Relaxed point defects in InPd5As (P4/mmm)

Each is one defect in a periodic cell, named by the atoms that it adds and removes. Nearby atoms may have rearranged, and its site needn't be the most stable one. Unless it was free, the lattice is the bulk crystal's, which may come from another functional.

One interstitial H atom (As2HIn2Pd10), relaxed in r2SCAN with the lattice free:
15
Lattice="-4.0666 -4.0666 0.0414 -4.0324 4.0324 0 -0.0148 -12.1119 -6.996" pbc="T T T"
Pd -4.122 -12.187 -6.959
In -2.097 -10.163 -6.983
H -3.257 -7.29 -5.855
Pd -4.126 -10.18 -4.939
Pd -6.147 -8.159 -4.939
Pd -2.07 -8.167 -4.915
Pd -4.134 -6.103 -4.915
As -4.078 -4.078 -3.462
As -4.154 -8.187 -3.408
Pd -4.109 -6.136 -1.999
Pd -6.136 -4.11 -1.999
Pd -2.085 -4.114 -1.973
Pd -4.114 -2.086 -1.973
In -2.017 -2.017 -0.061
Pd -0.079 -0.08 -0.047
